Relaxed crystal structures

Pt4B3 (P-3m1), relaxed in r2SCAN:
{"group": "P-3m1", "cell": {"a": 3.501, "c": 7.88}, "sites": [["Pt", "2d", "1/3", "2/3", 0.1258], ["Pt", "2d", "1/3", "2/3", 0.6238], ["B", "1a", 0, 0, 0], ["B", "2c", 0, 0, 0.2934]]}

PtB (P-3m1), relaxed in r2SCAN:
{"group": "P-3m1", "cell": {"a": 2.717, "c": 7.487}, "sites": [["Pt", "2d", "1/3", "2/3", 0.3302], ["B", "2d", "1/3", "2/3", 0.0609]]}

PtB (P-3m1), relaxed in PBEsol:
{"group": "P-3m1", "cell": {"a": 3.068, "c": 5.595}, "sites": [["Pt", "2d", "1/3", "2/3", 0.2947], ["B", "2d", "1/3", "2/3", 0.9134]]}

LiPtCuSi (F-43m), relaxed in r2SCAN:
{"group": "F-43m", "cell": {"a": 5.887}, "sites": [["Pt", "4a", 0, 0, 0], ["Li", "4b", 0.5, 0.5, 0.5], ["Si", "4c", 0.25, 0.25, 0.25], ["Cu", "4d", 0.75, 0.75, 0.75]]}

LiPtZnAl (F-43m), relaxed in r2SCAN:
{"group": "F-43m", "cell": {"a": 6.045}, "sites": [["Pt", "4a", 0, 0, 0], ["Li", "4b", 0.5, 0.5, 0.5], ["Al", "4c", 0.25, 0.25, 0.25], ["Zn", "4d", 0.75, 0.75, 0.75]]}

PtAl (P63/mmc), relaxed in r2SCAN:
{"group": "P6_3/mmc", "cell": {"a": 3.747, "c": 5.466}, "sites": [["Pt", "2a", 0, 0, 0], ["Al", "2c", "1/3", "2/3", 0.25]]}

Pt3TlB2 (P6/mmm), relaxed in PBEsol:
{"group": "P6/mmm", "cell": {"a": 6.051, "c": 2.746}, "sites": [["Pt", "3g", 0.5, 0, 0.5], ["Tl", "1a", 0, 0, 0], ["B", "2c", "1/3", "2/3", 0]]}
